Relaxed surfaces of TlSc8S9Se3 (Cm)

Miller indices refer to the conventional cell with roughly a = 6.5 Å, b = 11.2 Å, c = 13.9 Å, beta = 98.9°. A slab's termination, or an adsorbate's site, needn't be the most stable one. Unless it was free, the lattice is the bulk crystal's, which may come from another functional.

A (13-1) slab (36 S, 32 Sc, 12 Se and 4 Tl atoms), relaxed in r2SCAN with the first 27 atoms held:
84
Lattice="11.2077 0 0 3.7272 13.9924 0 0 0 27.685" pbc="T T F"
Sc 5.57 11.082 12.181
Sc 9.319 11.102 12.215
Sc 13.08 11.095 12.172
Sc 3.71 3.39 12.291
Sc 7.477 3.407 12.291
Sc 11.199 3.411 12.315
S 7.393 12.836 12.974
S 11.249 12.835 12.975
Se 5.587 5.021 13.134
S 3.718 12.851 13.076
S 1.861 4.837 13.164
S 9.328 4.838 13.171
Sc 1.856 0.496 13.845
Sc 9.33 0.496 13.841
Tl 7.662 7.482 13.964
Se 13.061 9.967 14.539
S 9.322 10.162 14.517
S 11.198 2.134 14.631
Se 5.58 9.969 14.554
S 3.684 2.145 14.702
S 7.5 2.142 14.701
Sc 3.714 11.6 15.412
Sc 7.475 11.593 15.369
Sc 11.173 11.58 15.378
Sc 1.873 3.905 15.488
Sc 5.595 3.909 15.512
Sc 9.313 3.887 15.489
Se 5.532 11.129 7.052
Se 13.14 9.212 7.91
S 9.22 9.487 7.876
Sc 5.509 13.62 7.855
S 11.294 1.335 8.059
S 3.695 1.106 8.33
S 7.445 1.162 8.392
Sc 7.508 10.797 8.927
Sc 11.18 10.481 8.996
Sc 3.585 10.8 8.999
Sc 9.317 2.599 9.229
Sc 1.864 2.729 9.281
Sc 5.664 2.699 9.27
Se 11.176 4.445 9.814
S 12.927 12.279 9.8
S 3.757 4.249 9.867
S 7.508 4.262 9.881
Tl 9.166 7.174 9.876
S 9.313 12.351 9.87
S 5.58 12.475 10.03
Tl 2.172 7.145 10.388
Sc 11.216 13.947 10.599
Sc 3.74 0.011 10.721
Se 7.408 9.468 11.2
S 3.733 9.677 11.192
Se 11.159 9.373 11.356
S 5.62 1.62 11.528
S 9.314 1.62 11.526
S 1.887 1.659 11.546
S 12.999 13.307 16.13
S 5.629 13.365 16.155
S 9.302 13.354 16.195
S 3.755 5.386 16.351
S 7.482 5.315 16.453
Se 11.161 5.5 16.47
Sc 7.442 0.98 16.957
Sc 3.695 1.048 17.104
Tl 13.209 7.823 17.421
S 9.359 2.458 17.604
S 5.624 2.607 17.796
S 3.749 10.757 17.803
S 1.961 2.682 17.861
Se 7.402 10.585 17.859
Se 11.183 10.584 17.908
Sc 13.118 12.27 18.423
Sc 9.24 12.297 18.477
Sc 5.563 12.383 18.468
Sc 7.489 4.217 18.709
Sc 11.393 4.239 18.738
Sc 3.737 4.476 18.672
S 7.45 13.841 19.293
S 11.259 13.913 19.344
S 1.85 5.643 19.697
S 14.844 13.68 19.679
Sc 9.438 1.423 19.822
Se 5.724 5.36 20.014
S 9.466 3.826 20.443

A (100) slab (36 S, 32 Sc, 12 Se and 4 Tl atoms), relaxed in r2SCAN with the first 27 atoms held:
84
Lattice="11.2097 0 0 0 13.9945 0 0 0 27.6848" pbc="T T F"
Sc 0 2.396 12.174
Sc 3.723 2.409 12.204
Sc 7.487 2.409 12.204
Sc 1.843 10.1 12.31
Sc 5.605 10.091 12.278
Sc 9.366 10.1 12.31
S 1.91 0.649 12.986
S 9.3 0.649 12.986
S 5.605 0.635 13.053
Se 3.728 8.474 13.135
Se 7.482 8.474 13.135
S 0 8.668 13.167
Sc 3.734 12.994 13.842
Sc 7.475 12.994 13.842
Tl 5.605 5.931 14.073
S 3.741 3.339 14.524
S 7.469 3.339 14.524
Se 0 3.526 14.545
S 5.605 11.356 14.608
S 1.927 11.339 14.711
S 9.282 11.339 14.711
Sc 1.882 1.909 15.401
Sc 5.605 1.896 15.37
Sc 9.328 1.909 15.401
Sc 0 9.59 15.475
Sc 3.761 9.6 15.506
Sc 7.448 9.6 15.506
S 7.393 2.359 7.248
Se 11.075 4.212 7.938
Sc 7.384 13.941 7.874
S 3.78 4.114 7.972
S 5.684 12.215 8.018
S 9.274 12.422 8.328
S 1.868 12.359 8.388
Sc 5.454 2.712 8.969
Sc 9.33 2.723 9.014
Sc 1.883 2.998 9.048
Sc 0.04 10.853 9.201
Sc 3.771 10.928 9.216
Sc 7.405 10.793 9.266
S 11.193 1.143 9.841
S 3.642 1.201 9.843
Se 1.9 9.095 9.784
Se 9.341 9.108 9.769
S 5.555 9.262 9.861
S 7.428 1 10.087
Tl 3.824 6.379 10.075
Tl 11 6.27 10.422
Sc 1.893 13.544 10.596
Sc 9.347 13.485 10.725
S 9.314 3.832 11.237
Se 5.637 4.038 11.226
S 1.857 3.938 11.34
S 0.02 11.874 11.493
S 3.692 11.867 11.533
S 7.521 11.817 11.554
S 3.696 0.167 16.141
S 7.499 0.119 16.162
S 11.186 0.12 16.159
Se 9.345 7.93 16.33
Se 1.92 7.996 16.474
S 5.597 8.185 16.475
Sc 1.852 12.506 16.962
Sc 9.296 12.439 17.11
Tl 11.204 5.647 17.586
S 3.738 11.002 17.65
S 1.828 2.751 17.82
S 9.316 2.766 17.799
Se 5.646 2.928 17.822
S 0.013 10.871 17.804
S 7.582 10.802 17.857
Sc 11.135 1.2 18.415
Sc 3.756 1.268 18.409
Sc 7.473 1.133 18.461
Sc 9.338 9 18.719
Sc 5.762 9.27 18.716
Sc 1.81 9.273 18.757
S 1.915 13.601 19.34
S 9.347 13.659 19.29
S 5.511 13.852 19.639
S 0.101 7.972 19.771
Sc 3.829 12.127 19.83
Se 7.422 7.92 19.963
Se 3.786 9.648 20.628

A (13-3) slab (36 S, 32 Sc, 12 Se and 4 Tl atoms), relaxed in r2SCAN with the first 42 atoms held:
84
Lattice="11.2077 0 0 3.7259 16.295 0 0 0 23.9877" pbc="T T F"
S 9.321 14.289 10.195
Se 5.579 14.126 10.305
Se 13.059 14.118 10.292
Sc 7.474 15.94 10.418
Sc 11.172 15.931 10.431
S 1.918 1.56 10.473
S 9.269 1.56 10.472
Sc 3.713 15.962 10.454
S 5.594 1.614 10.56
Sc 3.726 3.42 10.621
Sc 7.459 3.422 10.624
S 5.593 5.237 10.705
Tl 7.661 11.607 10.739
S 1.895 5.272 10.766
S 9.288 5.275 10.766
Sc 3.709 7.187 10.806
Sc 7.476 7.203 10.798
Sc 11.198 7.215 10.819
Se 5.586 9.018 10.941
S 9.327 8.864 11.047
S 13.067 8.86 11.04
S 3.717 16.002 12.941
Se 7.455 15.83 13.038
Se 11.182 15.838 13.05
Sc 1.841 1.349 13.176
Sc 5.59 1.38 13.2
Sc 9.351 1.357 13.163
S 3.665 3.272 13.217
S 7.521 3.273 13.219
S 11.198 3.327 13.305
Sc 1.855 5.135 13.37
Sc 9.329 5.133 13.366
S 11.196 6.95 13.451
S 3.683 6.988 13.512
S 7.498 6.984 13.511
Sc 13.079 8.915 13.544
Tl 13.264 13.319 13.484
Sc 5.594 8.928 13.564
Sc 9.312 8.899 13.551
Se 11.189 10.731 13.686
S 3.722 10.576 13.792
S 7.463 10.572 13.786
S 3.68 12.971 6.855
Se 11.201 12.732 6.964
Se 7.503 12.547 7.329
S 11.203 3.554 7.685
Sc 5.625 14.172 7.712
Sc 9.3 14.293 7.719
Sc 13.043 14.326 7.666
S 7.306 16.191 7.734
S 11.194 0.043 7.79
Tl 13.299 10.627 7.784
S 11.301 16.262 7.767
Sc 1.892 1.736 8.026
Sc 9.295 1.75 8.03
S 3.66 3.575 7.996
S 7.53 3.589 7.999
Se 11.203 7.199 8.125
Sc 5.597 5.39 8.234
S 3.726 7.038 8.243
S 7.455 7.038 8.249
Sc 1.856 5.386 8.281
Sc 9.328 5.399 8.28
S 5.587 1.516 15.745
Sc 3.772 3.186 15.707
Sc 7.419 3.172 15.709
Sc 11.192 3.21 15.79
Se 1.873 1.396 15.884
Se 9.321 1.396 15.867
S 1.937 4.981 15.987
S 9.246 4.969 15.984
Sc 3.692 6.828 15.961
Sc 7.493 6.814 15.958
S 5.599 8.525 16.221
S 1.976 8.627 16.241
S 9.24 8.568 16.215
S 5.59 5.018 16.343
Sc 7.546 10.529 16.287
Sc 3.642 10.637 16.267
Sc 11.228 10.586 16.281
Tl 7.523 14.301 16.389
S 13.029 12.127 16.667
S 9.347 12.001 16.912
Se 5.642 12.002 17.173

A (101) slab (36 S, 32 Sc, 12 Se and 4 Tl atoms), relaxed in r2SCAN with the first 42 atoms held:
84
Lattice="11.2097 0 0 0 16.3018 0 0 0 23.9726" pbc="T T F"
S 1.864 8.873 10.194
S 9.346 8.873 10.194
Se 5.605 9.036 10.286
Sc 0 7.213 10.406
Sc 3.723 7.213 10.439
Sc 7.487 7.213 10.439
S 5.605 5.248 10.524
S 1.91 5.287 10.468
S 9.3 5.287 10.468
Sc 3.734 3.434 10.609
Sc 7.475 3.434 10.609
S 5.605 1.627 10.671
S 1.927 1.571 10.759
S 9.282 1.571 10.759
Tl 0 11.434 10.795
Sc 0 15.964 10.775
Sc 3.761 15.96 10.808
Sc 7.448 15.96 10.808
Se 1.877 14.141 10.929
Se 9.333 14.141 10.929
S 5.605 14.306 11.035
S 3.741 7.159 12.938
S 7.469 7.159 12.938
Se 0 7.322 13.03
Sc 5.605 5.499 13.15
S 3.695 3.573 13.212
S 7.515 3.573 13.212
Sc 1.882 5.499 13.183
Sc 9.328 5.499 13.183
S 0 3.534 13.268
Sc 1.871 1.719 13.353
Sc 9.339 1.719 13.353
S 0 16.215 13.415
Tl 5.605 9.72 13.539
Sc 5.605 14.25 13.519
S 3.677 16.159 13.503
S 7.532 16.159 13.503
Sc 1.843 14.246 13.552
Sc 9.366 14.246 13.552
Se 3.728 12.427 13.673
Se 7.482 12.427 13.673
S 0 12.592 13.779
S 3.834 10.261 7.021
S 7.376 10.261 7.021
Se 0 10.477 7.184
S 0 3.316 7.638
S 0 6.844 7.736
Sc 5.605 8.733 7.656
Sc 1.932 8.93 7.719
Sc 9.278 8.93 7.719
S 3.622 6.88 7.772
S 7.588 6.88 7.772
Tl 5.605 12.476 7.878
S 3.651 3.272 7.993
S 7.559 3.272 7.993
Sc 1.893 5.119 8.019
Sc 9.316 5.119 8.019
Se 3.73 15.996 8.098
Se 7.479 15.996 8.098
Sc 5.605 1.514 8.187
S 0 16.122 8.24
Sc 1.821 1.474 8.27
Sc 9.389 1.474 8.27
Sc 0 3.687 15.737
Sc 3.739 3.701 15.696
Sc 7.471 3.701 15.696
S 1.857 5.348 15.739
S 9.352 5.348 15.739
Se 5.605 5.498 15.839
Sc 3.708 0.052 15.945
Sc 7.502 0.052 15.945
S 1.938 1.889 15.976
S 9.272 1.889 15.976
S 2.003 14.558 16.204
S 5.605 14.63 16.2
S 9.207 14.558 16.204
S 5.605 1.861 16.288
Tl 0 8.777 16.299
Sc 3.743 12.536 16.275
Sc 7.467 12.536 16.275
Sc 0 12.72 16.297
S 5.605 11.139 16.834
Se 1.812 11.085 17.074
Se 9.398 11.085 17.074

A (13-2) slab (36 S, 32 Sc, 12 Se and 4 Tl atoms), relaxed in r2SCAN with the first 29 atoms held:
84
Lattice="11.2077 0 0 -1.8773 14.8387 0 0 0 26.7924" pbc="T T F"
S 1.918 0.546 11.397
S 9.269 0.546 11.396
S 5.594 0.583 11.493
Sc 3.726 2.346 11.887
Sc 7.459 2.348 11.891
S 5.593 4.116 12.306
S 1.895 4.139 12.372
S 9.288 4.142 12.373
Sc -0.01 6.039 12.783
Sc 3.709 6.013 12.765
Sc 7.476 6.031 12.761
Se 5.586 7.788 13.237
S 1.859 7.614 13.305
S 9.327 7.617 13.313
Tl 7.661 10.37 13.517
Se 1.852 12.92 13.543
S 9.321 13.106 13.48
Se 5.579 12.925 13.557
Sc -0.036 14.676 14.015
Sc 3.713 14.703 14.044
Sc 7.474 14.687 14.003
S 3.665 1.721 14.411
S 7.521 1.721 14.412
S -0.01 1.758 14.508
Sc 1.855 3.523 14.905
Sc 9.329 3.521 14.902
S -0.011 5.291 15.321
S 3.683 5.317 15.388
S 7.498 5.314 15.387
S 9.28 11.366 6.836
Se 5.593 11.145 6.854
Se 1.886 10.861 7.184
Tl 7.684 9.048 7.408
Sc 7.435 12.556 7.914
Sc -0.004 12.351 7.986
Sc 3.694 12.512 7.95
S 1.697 14.291 8.382
S 5.68 14.389 8.415
S 9.32 14.423 8.466
Sc 1.886 1.211 9.042
Sc 9.305 1.231 9.048
S -0.007 3.044 9.035
S 3.665 2.996 9.328
S 7.525 3.015 9.333
Sc 5.598 4.711 9.908
Sc 1.862 4.715 9.953
Sc 9.318 4.729 9.957
Tl 2.051 9.335 9.965
Se -0.009 6.531 10.109
S 3.729 6.351 10.206
S 7.451 6.361 10.206
S 3.731 11.943 10.348
Se 7.459 11.75 10.41
Se -0.049 11.725 10.512
Sc 5.561 13.517 10.943
Sc 1.875 13.504 10.961
Sc 9.312 13.521 11.014
Sc 1.884 7.241 15.829
Sc 5.606 7.282 15.835
Sc 9.301 7.215 15.857
Se -0.027 8.948 16.328
S 3.753 8.828 16.367
S 7.454 8.827 16.364
S 3.711 14.356 16.565
Se -0.009 14.221 16.684
Se 7.446 14.216 16.661
Sc 3.778 1.174 16.844
Sc 7.421 1.153 16.847
Sc -0.023 1.177 16.936
Tl 1.956 11.344 17.069
S 1.938 2.876 17.43
S 9.246 2.87 17.431
S 5.593 2.829 17.812
Sc 3.711 4.697 17.762
Sc 7.479 4.697 17.762
S 5.598 6.298 18.291
S 9.218 6.355 18.337
S 1.984 6.372 18.371
Sc 3.684 8.31 18.849
Sc 0.001 8.268 18.883
Sc 7.574 8.35 18.879
S 1.846 9.709 19.545
S 9.421 9.489 19.837
Se 5.601 9.243 20.18

A (13-2) slab (36 S, 32 Sc, 12 Se and 4 Tl atoms), relaxed in r2SCAN with the first 29 atoms held:
84
Lattice="11.2077 0 0 -1.8773 14.8387 0 0 0 26.9972" pbc="T T F"
S 1.918 0.546 11.397
S 9.269 0.546 11.396
S 5.594 0.583 11.493
Sc 3.726 2.346 11.887
Sc 7.459 2.348 11.891
S 5.593 4.116 12.306
S 1.895 4.139 12.372
S 9.288 4.142 12.373
Sc -0.01 6.039 12.783
Sc 3.709 6.013 12.765
Sc 7.476 6.031 12.761
Se 5.586 7.788 13.237
S 1.859 7.614 13.305
S 9.327 7.617 13.313
Tl 7.661 10.37 13.517
Se 1.852 12.92 13.543
S 9.321 13.106 13.48
Se 5.579 12.925 13.557
Sc -0.036 14.676 14.015
Sc 3.713 14.703 14.044
Sc 7.474 14.687 14.003
S 3.665 1.721 14.411
S 7.521 1.721 14.412
S -0.01 1.758 14.508
Sc 1.855 3.523 14.905
Sc 9.329 3.521 14.902
S -0.011 5.291 15.321
S 3.683 5.317 15.388
S 7.498 5.314 15.387
S 9.325 11.613 6.628
Se 5.526 11.204 6.747
Se 1.867 10.926 7.073
Sc 7.425 12.416 7.832
Sc 3.721 12.536 7.847
Sc -0.032 12.407 7.886
S 1.69 14.346 8.379
S 5.722 14.371 8.421
S 9.315 14.433 8.524
Sc 1.868 1.2 9.032
Sc 9.31 1.202 9.033
S -0.012 3.065 9.021
S 3.658 3.004 9.357
S 7.527 3.013 9.359
Tl 2.073 9.392 9.695
Sc 5.601 4.739 9.901
Sc 9.323 4.74 9.95
Sc 1.85 4.723 9.952
Se -0.009 6.539 10.142
S 3.727 6.352 10.221
S 7.452 6.357 10.233
S 3.726 11.958 10.296
Se 7.46 11.722 10.428
Se -0.042 11.726 10.458
Sc 1.868 13.482 10.901
Sc 5.578 13.478 10.892
Sc 9.306 13.46 10.986
Sc 1.873 7.217 15.78
Sc 5.6 7.227 15.801
Sc 9.318 7.175 15.814
S 3.753 8.827 16.32
Se -0.034 8.959 16.293
S 7.454 8.794 16.371
S 3.708 14.365 16.591
Se -0.01 14.223 16.705
Se 7.445 14.213 16.7
Sc 3.766 1.184 16.84
Sc 7.424 1.166 16.84
Tl 1.973 11.428 16.805
Sc -0.019 1.206 16.928
S 1.931 2.887 17.461
S 9.248 2.87 17.456
Sc 7.487 4.67 17.747
S 5.588 2.854 17.798
Sc 3.695 4.688 17.752
S 5.596 6.321 18.342
S 9.251 6.341 18.346
S 1.981 6.425 18.373
Sc 7.539 8.218 18.795
Sc 0.031 8.279 18.795
Sc 3.662 8.365 18.754
S 1.831 9.752 19.468
Tl 7.563 11.759 19.734
S 9.353 9.516 19.75
Se 5.644 9.502 19.985
